Relaxed crystal structures

Y3Si2 (P4/mbm), relaxed in LDA:
{"group": "P4/mbm", "cell": {"a": 7.37, "c": 4.115}, "sites": [["Y", "2a", 0, 0, 0], ["Y", "4h", 0.1762, 0.6762, 0.5], ["Si", "4g", 0.3835, 0.8835, 0]]}
